Relaxed crystal structures

CsCoF6 (C2/m), relaxed in r2SCAN+U:
{"group": "C2/m", "cell": {"a": 9.982, "b": 5.535, "c": 6.098, "beta": 125.09}, "sites": [["Cs", "2a", 0, 0, 0], ["Co", "2d", 0, 0.5, 0.5], ["F", "4i", 0.4153, 0, 0.6862], ["F", "8j", 0.1398, 0.2778, 0.7103]]}

CsCo2F7 (Pmma), relaxed in r2SCAN+U:
{"group": "Pmma", "cell": {"a": 5.477, "b": 10.054, "c": 5.451}, "sites": [["Cs", "2e", 0.25, 0, 0.2291], ["Co", "4k", 0.25, 0.3163, 0.7483], ["F", "2f", 0.25, 0.5, 0.8155], ["F", "4g", 0, 0.2892, 0], ["F", "4h", 0, 0.3391, 0.5], ["F", "4k", 0.25, 0.1364, 0.7048]]}

CsNiCoF7 (P4mm), relaxed in r2SCAN+U:
{"group": "P4mm", "cell": {"a": 3.864, "c": 9.908}, "sites": [["Cs", "1b", 0.5, 0.5, 0.5], ["Co", "1a", 0, 0, 0.1741], ["Ni", "1a", 0, 0, 0.8024], ["F", "1a", 0, 0, -0.0158], ["F", "2c", 0.5, 0, 0.1761], ["F", "2c", 0.5, 0, 0.7954], ["F", "1a", 0, 0, 0.3578], ["F", "1a", 0, 0, 0.6252]]}

CsCoFeF7 (P4mm), relaxed in r2SCAN+U:
{"group": "P4mm", "cell": {"a": 3.894, "c": 10.265}, "sites": [["Cs", "1b", 0.5, 0.5, 0.5], ["Co", "1a", 0, 0, 0.1956], ["Fe", "1a", 0, 0, 0.8245], ["F", "1a", 0, 0, 0.0136], ["F", "2c", 0.5, 0, 0.1993], ["F", "2c", 0.5, 0, 0.8248], ["F", "1a", 0, 0, 0.374], ["F", "1a", 0, 0, 0.6417]]}

CoF3 (Immm), relaxed in r2SCAN+U:
{"group": "Immm", "cell": {"a": 7.369, "b": 7.398, "c": 7.403}, "sites": [["Co", "8k", 0.25, 0.25, 0.25], ["F", "8l", 0, 0.2071, 0.2036], ["F", "8m", 0.3006, 0, 0.2053], ["F", "8n", 0.2798, 0.3004, 0]]}
